Relaxed point defects in NaThAlO4 (Pnma)

Each is one defect in a periodic cell, named by the atoms that it adds and removes. Nearby atoms may have rearranged, and its site needn't be the most stable one. Unless it was free, the lattice is the bulk crystal's, which may come from another functional.

F in place of one O atom (Al16FNa16O63Th16, charge +1), relaxed in r2SCAN:
112
Lattice="0 -6.5989 -10.6379 0 6.5989 -10.6379 11.5527 -6.5989 0" pbc="T T T"
O 9.615 -6.294 -19.787
Al 10.358 -4.949 -18.93
Na 5.778 -3.3 -18.626
Al 1.059 -1.625 -18.282
O 10.99 -8.224 -17.634
O 1.956 -2.958 -17.486
O 1.941 -0.258 -17.486
O 4.496 -4.95 -17.339
O 10.299 -4.947 -17.225
O 7.724 -6.9 -17.112
O 7.725 -2.998 -17.112
O 5.208 -1.647 -16.944
Al 6.834 -1.658 -16.299
Th 8.329 -4.949 -15.974
Na 0.004 -3.292 -15.956
Th 3.221 -1.658 -15.915
Na 0.004 0.004 -15.939
Na 0.003 3.298 -15.94
Al 4.718 -4.95 -15.615
O 6.341 -4.949 -14.966
O 3.835 -3.608 -14.804
O 3.844 0.308 -14.814
O 1.298 -1.646 -14.69
O 7.047 -1.665 -14.574
O 9.612 -6.285 -14.455
O 9.611 -3.614 -14.455
O 0.574 1.65 -14.27
Al 10.498 -4.949 -13.635
Th 8.979 -8.239 -13.35
Th 8.979 -1.659 -13.35
Na 5.772 -6.594 -13.286
Th 2.557 -4.95 -13.26
Na 5.772 -3.307 -13.285
Na 5.773 -0.016 -13.285
Th 2.568 1.65 -13.257
Al 1.063 -1.643 -12.967
O 10.983 -8.23 -12.343
O 10.982 -1.667 -12.342
O 1.927 -2.993 -12.14
O 1.951 -0.312 -12.144
O 1.951 3.613 -12.144
O 4.474 -4.951 -12.007
O 4.495 1.648 -12.03
O 10.277 -11.548 -11.905
O 10.275 -4.95 -11.912
O 7.708 -9.584 -11.795
O 7.718 -6.903 -11.792
O 7.72 -2.995 -11.79
O 7.707 -0.314 -11.796
O 5.2 -8.231 -11.594
O 5.2 -1.669 -11.594
Al 6.836 -8.239 -10.973
Al 6.835 -1.659 -10.973
Na 11.467 -9.827 -10.712
Th 8.354 -4.949 -10.681
Na 11.47 -0.07 -10.711
Th 8.309 1.649 -10.719
Th 3.198 -8.245 -10.595
Th 3.198 -1.653 -10.596
Na 0.003 0.009 -10.649
Na 0.003 3.29 -10.649
Al 4.727 -4.95 -10.292
Al 4.704 1.649 -10.305
O 6.352 -4.949 -9.658
O 6.336 1.65 -9.672
O 3.818 0.308 -9.491
O 3.817 2.991 -9.493
O 3.838 -6.277 -9.445
O 3.837 -3.622 -9.447
O 1.257 -1.726 -9.372
O 1.258 5.025 -9.371
O 7.073 -8.246 -9.251
O 7.072 -1.65 -9.251
O 9.619 -10.203 -9.152
O 9.624 -6.291 -9.128
O 9.624 -3.609 -9.129
F 0.452 -4.951 -8.978
O 0.583 1.648 -8.957
Al 10.508 -4.95 -8.317
Th 8.991 -8.231 -8.011
Na 5.828 -6.613 -7.994
Na 5.827 -3.284 -7.993
Th 8.991 -1.667 -8.01
Na 5.778 0.002 -7.988
Th 2.702 -4.949 -7.864
Th 2.569 1.65 -7.931
Al 1.058 -1.675 -7.645
O 10.99 -8.27 -6.996
O 1.94 -3.041 -6.847
O 1.956 -0.341 -6.85
O 4.561 -4.95 -6.684
O 10.283 -4.949 -6.593
O 7.721 -6.911 -6.467
O 7.721 -2.987 -6.465
O 5.208 -1.651 -6.306
Al 6.834 -1.641 -5.661
Th 8.354 -4.949 -5.355
Th 3.221 -1.642 -5.277
Na 0.004 -0.007 -5.319
Al 4.752 -4.95 -4.945
O 6.37 -4.949 -4.306
O 3.842 -3.609 -4.178
O 3.836 0.307 -4.165
O 1.298 -1.652 -4.052
O 7.047 -1.633 -3.936
O 9.61 -6.291 -3.806
O 9.61 -3.608 -3.806
O 0.568 1.649 -3.641
Al 10.495 -4.949 -2.998
Na 5.773 -3.284 -2.647
Al 1.063 -1.655 -2.329
O 1.925 -0.305 -1.501

F in place of one O atom (Al16FNa16O63Th16, charge -1), relaxed in r2SCAN:
112
Lattice="0 -6.5989 -10.6379 0 6.5989 -10.6379 11.5527 -6.5989 0" pbc="T T T"
O 9.653 -6.285 -19.739
Al 10.64 -4.95 -18.844
Na 5.763 -3.3 -18.593
Al 1.053 -1.611 -18.29
O 10.986 -8.24 -17.626
O 1.925 -2.973 -17.481
O 1.986 -0.285 -17.519
O 4.447 -4.952 -17.295
O 10.082 -4.95 -17.16
O 7.683 -6.911 -17.087
O 7.685 -2.989 -17.085
O 5.196 -1.644 -16.912
Al 6.824 -1.638 -16.279
Na 11.514 -6.549 -15.991
Na 11.514 -3.351 -15.99
Th 8.254 -4.951 -15.93
Na 0.004 -3.281 -15.94
Th 3.185 -1.646 -15.918
Al 4.622 -4.951 -15.557
O 6.252 -4.95 -14.922
O 3.755 -3.599 -14.763
O 3.832 0.306 -14.814
O 1.24 -1.533 -14.718
O 7.052 -1.636 -14.554
O 9.57 -6.293 -14.4
O 9.571 -3.607 -14.4
O 0.536 1.648 -14.273
Al 10.472 -4.95 -13.616
Th 8.983 -8.261 -13.315
Na 5.742 -6.619 -13.279
Na 5.743 -3.281 -13.279
Th 8.984 -1.639 -13.315
Na 5.778 0.023 -13.305
Th 2.556 1.649 -13.275
Th 2.534 -4.95 -13.084
Al 1.058 -1.554 -12.99
O 10.994 -8.24 -12.327
O 2.025 -2.847 -12.251
O 10.994 -1.659 -12.326
O 1.909 -0.232 -12.115
O 1.91 3.531 -12.114
O 4.557 -4.95 -11.997
O 4.491 1.648 -12.021
O 10.254 -11.549 -11.91
O 10.277 -4.95 -11.887
O 7.736 -9.606 -11.765
O 7.716 -6.922 -11.763
O 7.716 -2.979 -11.763
O 7.735 -0.293 -11.767
O 5.218 -8.286 -11.613
O 5.218 -1.614 -11.614
Al 6.839 -8.273 -10.959
Al 6.839 -1.628 -10.96
Na 0.054 -6.563 -10.697
Th 8.354 -4.95 -10.663
Na 0.054 -3.336 -10.699
Th 3.217 -8.247 -10.604
Th 3.217 -1.653 -10.605
Na 0 -0.004 -10.618
Th 8.38 1.648 -10.597
Na 0 3.301 -10.618
F 1.717 -4.947 -10.518
Al 4.768 -4.95 -10.27
Al 4.713 1.648 -10.295
O 6.391 -4.951 -9.618
O 6.334 1.648 -9.639
O 3.93 -6.328 -9.471
O 3.931 -3.571 -9.471
O 3.825 0.309 -9.477
O 3.825 2.988 -9.477
O 1.279 -1.696 -9.379
O 1.28 4.992 -9.379
O 7.058 -8.277 -9.234
O 7.058 -1.623 -9.235
O 9.653 -10.214 -9.102
O 9.604 -6.298 -9.102
O 9.604 -3.603 -9.103
O 0.558 1.648 -8.945
Al 10.485 -4.95 -8.299
Th 2.512 -4.95 -8.084
Th 8.989 -8.287 -8
Na 5.758 -6.604 -7.959
Na 5.759 -3.298 -7.958
Th 8.989 -1.614 -8
Na 5.762 -0.003 -7.955
Th 2.552 1.649 -7.93
Al 1.052 -1.691 -7.652
O 10.986 -8.258 -6.988
O 1.984 -3.018 -6.88
O 1.925 -0.328 -6.845
O 4.396 -4.951 -6.745
O 10.286 -4.95 -6.572
O 7.717 -6.909 -6.461
O 7.719 -2.991 -6.459
O 5.195 -1.659 -6.273
Al 6.823 -1.663 -5.641
Th 8.346 -4.951 -5.363
Th 3.185 -1.654 -5.281
Na 0.004 -0.021 -5.303
Al 4.677 -4.949 -5.029
O 6.318 -4.949 -4.409
O 3.831 -3.606 -4.177
O 1.24 -1.767 -4.08
O 3.755 0.296 -4.124
O 7.052 -1.662 -3.916
O 9.613 -6.291 -3.812
O 9.612 -3.61 -3.812
O 0.581 1.649 -3.578
Al 10.489 -4.951 -2.992
Na 5.777 -3.322 -2.667
Al 1.058 -1.745 -2.351
O 2.024 -0.452 -1.611

F in place of one O atom (Al16FNa16O63Th16, atomic moments summing to 0.4 μB), relaxed in r2SCAN:
112
Lattice="0 -6.5989 -10.6379 0 6.5989 -10.6379 11.5527 -6.5989 0" pbc="T T T"
O 9.7 -6.283 -19.74
Al 10.477 -4.951 -18.824
Na 5.771 -3.305 -18.602
Al 1.048 -1.633 -18.286
O 10.982 -8.246 -17.624
O 1.937 -2.975 -17.483
O 1.938 -0.275 -17.512
O 4.472 -4.951 -17.314
O 7.707 -6.902 -17.093
O 10.179 -4.95 -17.125
O 7.71 -2.999 -17.092
O 5.203 -1.653 -16.922
Al 6.83 -1.652 -16.286
Na 11.54 -6.574 -15.954
Na 11.538 -3.325 -15.955
Th 8.268 -4.951 -15.918
Na 0.004 -3.289 -15.943
Th 3.194 -1.648 -15.926
Al 4.651 -4.95 -15.581
O 6.273 -4.95 -14.925
O 3.774 -3.603 -14.782
O 3.83 0.305 -14.821
O 1.264 -1.577 -14.71
O 7.053 -1.652 -14.562
O 9.581 -6.288 -14.408
O 9.581 -3.612 -14.409
O 0.553 1.649 -14.266
Al 10.486 -4.95 -13.616
Th 8.983 -8.256 -13.327
Na 5.742 -6.616 -13.278
Na 5.743 -3.285 -13.277
Th 8.983 -1.643 -13.327
Na 5.773 0.011 -13.312
Th 2.565 1.649 -13.264
Th 2.542 -4.949 -13.161
Al 1.065 -1.589 -12.984
O 10.992 -8.239 -12.338
O 10.992 -1.66 -12.338
O 1.992 -2.905 -12.21
O 1.929 -0.265 -12.125
O 1.929 3.564 -12.125
O 4.515 -4.951 -11.989
O 4.503 1.648 -12.03
O 10.24 -11.549 -11.92
O 10.284 -4.95 -11.889
O 7.73 -9.609 -11.772
O 7.718 -6.922 -11.771
O 7.718 -2.978 -11.771
O 7.729 -0.29 -11.774
O 5.212 -8.271 -11.606
O 5.212 -1.629 -11.607
Al 6.838 -8.268 -10.965
Al 6.838 -1.632 -10.965
Th 8.356 -4.95 -10.676
Na 0.015 -3.294 -10.731
Th 3.211 -8.241 -10.598
Th 3.211 -1.659 -10.599
Na 0.005 0 -10.63
Th 8.36 1.649 -10.64
Na 0.004 3.298 -10.63
Al 4.761 -4.95 -10.268
Al 4.717 1.648 -10.304
F 1.457 -4.95 -10.176
O 6.347 1.648 -9.657
O 6.388 -4.95 -9.629
O 3.911 -6.313 -9.45
O 3.911 -3.587 -9.451
O 3.83 0.307 -9.488
O 3.83 2.99 -9.489
O 1.265 -1.7 -9.374
O 1.265 4.997 -9.374
O 7.075 -8.283 -9.241
O 7.074 -1.616 -9.242
O 9.701 -10.217 -9.102
O 9.611 -6.294 -9.112
O 9.611 -3.606 -9.113
O 0.568 1.648 -8.949
Al 10.495 -4.95 -8.307
Th 8.991 -8.251 -8
Na 5.772 -6.611 -7.964
Th 2.545 -4.95 -8.035
Na 5.773 -3.291 -7.964
Th 8.991 -1.649 -8
Na 5.769 0 -7.964
Th 2.566 1.649 -7.94
Al 1.049 -1.668 -7.649
O 10.982 -8.252 -6.986
O 1.939 -3.026 -6.874
O 1.937 -0.326 -6.846
O 4.416 -4.951 -6.742
O 10.279 -4.95 -6.582
O 7.718 -6.915 -6.466
O 7.719 -2.985 -6.465
O 5.202 -1.65 -6.284
Al 6.829 -1.65 -5.648
Th 8.345 -4.951 -5.365
Th 3.194 -1.652 -5.288
Na 0.004 -0.012 -5.305
Al 4.686 -4.95 -5.02
O 6.323 -4.949 -4.401
O 3.829 -3.606 -4.185
O 1.264 -1.724 -4.072
O 3.774 0.302 -4.143
O 7.053 -1.646 -3.924
O 9.606 -6.293 -3.818
O 9.605 -3.609 -3.818
O 0.57 1.648 -3.6
Al 10.482 -4.95 -3.004
Na 5.773 -3.312 -2.673
Al 1.065 -1.711 -2.346
O 1.992 -0.395 -1.573
Na 0.016 -0.007 -0.092
